Relaxed surfaces of AlCl3 (R-3c)

Miller indices refer to the conventional cell with roughly a = 5.8 Å, c = 16.0 Å. A slab's termination, or an adsorbate's site, needn't be the most stable one. Unless it was free, the lattice is the bulk crystal's, which may come from another functional.

A (11-26) slab (24 Al and 72 Cl atoms), relaxed in r2SCAN with the first 38 atoms held:
96
Lattice="10.2896 0 0 -3.4299 15.9647 0 0 0 25.8238" pbc="T T F"
Cl 3.43 2.832 10.928
Cl 6.86 10.814 10.928
Cl 0.099 2.96 11.043
Cl 6.761 2.96 11.043
Cl -0.099 10.942 11.043
Cl 3.529 10.942 11.043
Al 5.145 1.29 11.335
Al 6.86 5.281 11.335
Al -1.715 9.273 11.335
Al 0 13.264 11.335
Cl 3.331 7.603 11.627
Cl 6.959 7.603 11.627
Cl 0.099 15.585 11.627
Cl 6.761 15.585 11.627
Cl 0 7.731 11.742
Cl 3.43 15.713 11.742
Cl 8.575 5.043 12.912
Cl 1.715 13.025 12.912
Cl 1.616 5.171 13.027
Cl 5.244 5.171 13.027
Cl -1.616 13.153 13.027
Cl 5.046 13.153 13.027
Al 0 3.501 13.319
Al 1.715 7.492 13.319
Al 3.43 11.483 13.319
Al 5.145 15.474 13.319
Cl 5.046 1.831 13.611
Cl 8.674 1.831 13.611
Cl -1.814 9.813 13.611
Cl 1.814 9.813 13.611
Cl 1.715 1.959 13.726
Cl 5.145 9.941 13.726
Cl 3.43 7.253 14.896
Cl 6.86 15.236 14.896
Cl 0.099 7.381 15.011
Cl 6.761 7.381 15.011
Cl -0.099 15.364 15.011
Cl 3.529 15.364 15.011
Cl -0.419 8.468 5.592
Cl 6.733 0.264 5.872
Cl 1.854 13.101 5.862
Cl -0.716 4.325 6.498
Cl 6.806 6.67 6.598
Cl -1.069 11.668 7.098
Cl 6.26 3.394 7.245
Al -0.397 9.549 7.333
Cl 6.852 14.588 7.253
Al 7.818 5.02 7.364
Cl 5.004 11.34 7.428
Cl 2.514 3.312 7.507
Cl 2.778 7.203 7.51
Al 1.049 12.294 7.565
Al 6.836 1.269 7.674
Cl 1.647 10.176 7.955
Cl 8.605 1.179 8.82
Cl -1.564 8.682 8.94
Cl 5.149 0.722 8.999
Cl 1.522 0.754 9.061
Cl 5.05 8.69 9.168
Cl 1.565 13.32 9.405
Al 6.849 14.926 9.369
Al 1.803 3.002 9.475
Cl 8.38 5.311 9.525
Al 3.399 6.814 9.501
Al 5.16 10.927 9.495
Cl 5.135 5.442 9.641
Cl -1.634 13.484 9.736
Cl 1.656 5.383 9.834
Cl 5.176 13.453 9.802
Al 3.252 1.69 15.489
Al 6.697 9.67 15.465
Cl -0.06 4.034 15.604
Cl 3.545 3.987 15.608
Cl 6.821 4.073 15.6
Al 5.133 5.733 15.578
Cl 6.993 11.959 15.61
Cl -0.013 12.052 15.606
Cl 3.354 12.113 15.63
Al -1.726 13.73 15.559
Cl 2.02 9.583 16.808
Al 8.486 4.304 17.024
Cl 5.338 1.471 17.112
Al 0.319 8.19 17.122
Al 1.562 11.833 17.135
Cl 1.971 1.608 17.156
Cl -1.445 9.43 17.212
Cl 5.498 9.592 17.191
Al 3.157 15.67 17.173
Cl 4.938 6.114 17.636
Cl -1.853 14.074 17.632
Cl 1.695 14.146 17.706
Cl 8.414 6.246 17.788
Cl 4.865 15.404 18.294
Cl 8.594 2.771 18.407
Cl 1.216 6.921 18.501
Cl 1.033 11.49 19.143

A (20-25) slab (24 Al and 72 Cl atoms), relaxed in r2SCAN with the first 38 atoms held:
96
Lattice="5.9407 0 0 0 27.3663 0 0 0 25.9479" pbc="T T F"
Cl 4.018 11.704 10.88
Cl 1.047 25.387 10.88
Al 2.97 3.224 10.969
Al 0 16.907 10.969
Cl 4.893 8.427 11.059
Cl 1.923 22.111 11.059
Cl 3.846 5.337 11.47
Cl 0.876 19.021 11.47
Cl 4.893 2.247 11.882
Cl 1.923 15.931 11.882
Al 2.97 7.451 11.972
Al 0 21.134 11.972
Cl 1.047 12.654 12.061
Cl 4.018 26.337 12.061
Cl 2.095 9.564 12.473
Cl 5.065 23.247 12.473
Cl 1.047 6.474 12.884
Cl 4.018 20.157 12.884
Al 2.97 11.678 12.974
Al 0 25.361 12.974
Cl 1.923 3.198 13.064
Cl 4.893 16.881 13.064
Cl 0.876 0.108 13.475
Cl 3.846 13.791 13.475
Cl 4.893 10.701 13.887
Cl 1.923 24.384 13.887
Al 0 2.221 13.976
Al 2.97 15.904 13.976
Cl 4.018 7.425 14.066
Cl 1.047 21.108 14.066
Cl 5.065 4.335 14.477
Cl 2.095 18.018 14.477
Cl 4.018 1.245 14.889
Cl 1.047 14.928 14.889
Al 0 6.448 14.979
Al 2.97 20.131 14.979
Cl 1.923 11.651 15.068
Cl 4.893 25.335 15.068
Cl 2.867 1.212 5.941
Cl 3.856 16.269 6.82
Cl 5.32 19.429 6.761
Cl 0.998 3.39 7.06
Cl 5.185 13.091 7.291
Al 1.681 1.055 7.665
Cl 5.304 6.459 7.725
Cl 2.033 23.024 7.713
Cl 5.675 0.318 7.793
Cl 3.723 9.72 7.813
Al 4.922 17.708 7.863
Cl 2.772 26.407 8.204
Cl 2.264 19.747 8.289
Al 5.823 4.596 8.442
Cl 4.001 3.386 8.842
Cl 0.892 16.939 8.809
Cl 2.35 13.89 8.854
Al 0.389 13.274 9.016
Al 2.802 21.598 9.051
Cl 0.753 10.898 9.274
Cl 4.48 24.151 9.473
Al 4.706 10.044 9.592
Cl 4.928 21.103 9.816
Cl 2.026 7.584 10.014
Cl 4.081 17.794 9.991
Cl 1.971 1.413 10.09
Al 3.113 25.552 10.181
Cl 0.998 4.505 10.288
Cl 5.178 14.697 10.391
Cl 3.733 22.341 15.556
Cl 1.973 5.167 15.66
Al 5.798 11.486 15.767
Cl 0.945 2.088 15.934
Cl 1 8.259 15.858
Cl 4.83 19.244 15.956
Cl 3.983 15.936 16.132
Al 4.205 26.994 16.356
Cl 4.431 12.887 16.475
Cl 2.217 26.14 16.674
Al 0.168 15.44 16.897
Al 2.581 23.764 16.932
Cl 4.91 6.286 17.106
Cl 2.078 20.1 17.139
Cl 0.62 23.148 17.094
Al 3.088 5.076 17.506
Cl 0.199 10.632 17.744
Cl 0.707 17.291 17.659
Al 3.989 19.33 18.085
Cl 5.188 27.319 18.135
Cl 3.607 3.213 18.223
Cl 3.236 9.355 18.155
Cl 0.937 14.015 18.235
Al 1.29 8.617 18.283
Cl 3.726 23.948 18.657
Cl 1.972 6.282 18.888
Cl 5.055 20.769 19.128
Cl 3.591 17.61 19.187
Cl 0.103 8.461 20.007

A (11-26) slab (12 Al and 36 Cl atoms), relaxed in r2SCAN with the first 22 atoms held:
48
Lattice="8.688 0 0 -4.0621 9.4538 0 0 0 27.2229" pbc="T T F"
Cl 4.45 1.804 10.928
Cl 3.018 5.138 10.928
Cl 1.585 8.147 11.043
Cl 4.732 7.633 12.212
Cl 7.362 1.189 12.327
Cl 5.929 4.522 12.327
Al 0.846 0.363 12.619
Al 5.19 0.363 12.619
Cl 0.388 5.658 12.912
Cl -1.044 8.992 12.912
Cl 1.585 2.548 13.027
Cl 4.732 2.033 14.196
Cl 3.3 5.043 14.311
Cl 1.867 8.376 14.311
Al 1.128 4.218 14.603
Al 5.472 4.218 14.603
Cl 0.388 0.059 14.896
Cl -1.044 3.392 14.896
Cl -2.477 6.402 15.011
Cl 0.67 5.887 16.18
Cl 1.867 2.777 16.295
Cl -0.763 8.897 16.295
Cl 0.672 0.698 6.58
Cl 3.148 2.55 7.916
Cl -0.489 8.622 7.961
Cl 6.503 1.049 8.093
Al 2.003 0.516 8.155
Al 5.101 2.317 8.891
Cl 4.534 7.311 8.853
Cl 5.861 4.336 9.006
Cl 0.606 4.892 8.95
Cl 1.138 0.906 10.197
Al 5.122 6.11 10.534
Cl -1.358 6.842 10.521
Al 0.828 6.022 10.713
Al 1.427 8.013 16.51
Cl 3.613 7.193 16.702
Al -2.867 7.925 16.689
Cl 5.179 3.675 17.026
Cl 0.456 0.244 18.217
Al 1.216 2.264 18.332
Cl 1.649 9.143 18.272
Cl -2.279 6.723 18.37
Cl -0.186 3.531 19.13
Al 4.314 4.065 19.068
Cl 3.169 2.03 19.307
Cl 2.744 5.413 19.262
Cl 5.646 3.883 20.643

A (11-23) slab (16 Al and 48 Cl atoms), relaxed in r2SCAN with the first 18 atoms held:
64
Lattice="10.2896 0 0 -3.4299 12.2064 0 0 0 24.2993" pbc="T T F"
Al 5.145 4.337 11.118
Al 3.43 10.44 11.118
Cl 3.331 0.334 12.15
Cl 6.959 0.334 12.15
Cl 1.616 6.437 12.15
Cl 5.244 6.437 12.15
Cl 0 0.418 12.3
Cl -1.715 6.521 12.3
Al 8.575 2.008 12.416
Al 6.86 8.111 12.416
Cl 6.86 3.599 12.532
Cl 5.145 9.702 12.532
Cl -0.099 3.682 12.682
Cl 3.529 3.682 12.682
Cl -1.814 9.785 12.682
Cl 1.814 9.785 12.682
Al 0 5.783 13.713
Al -1.715 11.886 13.713
Cl 5.423 5.197 6.43
Cl 3.708 11.3 6.43
Cl 1.434 3.549 6.8
Cl -0.281 9.652 6.8
Cl 8.399 3.417 7.116
Cl 6.684 9.52 7.116
Cl -0.07 0.755 7.281
Cl -1.785 6.858 7.281
Cl 3.748 0.882 7.405
Cl 2.033 6.985 7.405
Al 7.162 5.166 7.536
Al 5.448 11.269 7.536
Al 0.197 2.994 8.403
Al -1.518 9.097 8.403
Al 3.416 0.619 9.451
Al 1.701 6.723 9.451
Cl 0.113 5.003 9.55
Cl -1.602 11.107 9.55
Cl 3.515 5.129 9.702
Cl 6.88 5.082 9.718
Cl 1.8 11.232 9.702
Cl 5.165 11.185 9.718
Cl 1.731 2.131 9.925
Cl 0.016 8.234 9.925
Cl 5.085 2.316 10.092
Cl 8.735 2.256 10.118
Cl 3.37 8.419 10.092
Cl 7.02 8.359 10.118
Cl 8.641 1.858 14.808
Al 3.316 3.889 14.833
Cl 6.926 7.961 14.808
Al 1.601 9.992 14.833
Cl 5.294 1.898 14.859
Cl 3.579 8.001 14.859
Cl 1.834 5.431 15.231
Cl 0.119 11.534 15.231
Cl -1.256 5.487 15.413
Cl -2.971 11.591 15.413
Cl 2.21 2.274 15.622
Cl 0.496 8.377 15.622
Cl 5.113 4.955 15.741
Cl 3.398 11.058 15.741
Al 6.925 1.129 15.933
Al 5.21 7.232 15.933
Cl 7.153 1.511 17.956
Cl 5.438 7.615 17.956

A (01-12) slab (6 Al and 18 Cl atoms), relaxed in r2SCAN with the first 10 atoms held:
24
Lattice="5.9407 0 0 0 6.3396 0 0 0 26.9004" pbc="T T F"
Al 0 0.773 11.287
Al 2.97 3.942 11.287
Cl 4.018 1.947 11.925
Cl 4.893 5.117 11.925
Cl 0.876 0.966 13.45
Cl 2.095 4.136 13.45
Cl 4.893 3.154 14.976
Cl 4.018 6.324 14.976
Al 0 1.159 15.614
Al 2.97 4.329 15.614
Cl 2.338 0.917 7.244
Cl 0.554 4.144 7.351
Al 1.101 5.927 8.229
Cl 5.244 0.614 9.076
Cl 3.598 3.846 9.217
Cl 1.889 6.004 10.543
Cl 0.998 2.785 10.706
Cl 0.998 5.486 16.195
Cl 1.889 2.267 16.358
Cl 3.598 4.425 17.683
Cl 5.244 1.317 17.824
Al 1.101 2.345 18.672
Cl 0.554 4.127 19.55
Cl 2.338 1.015 19.656
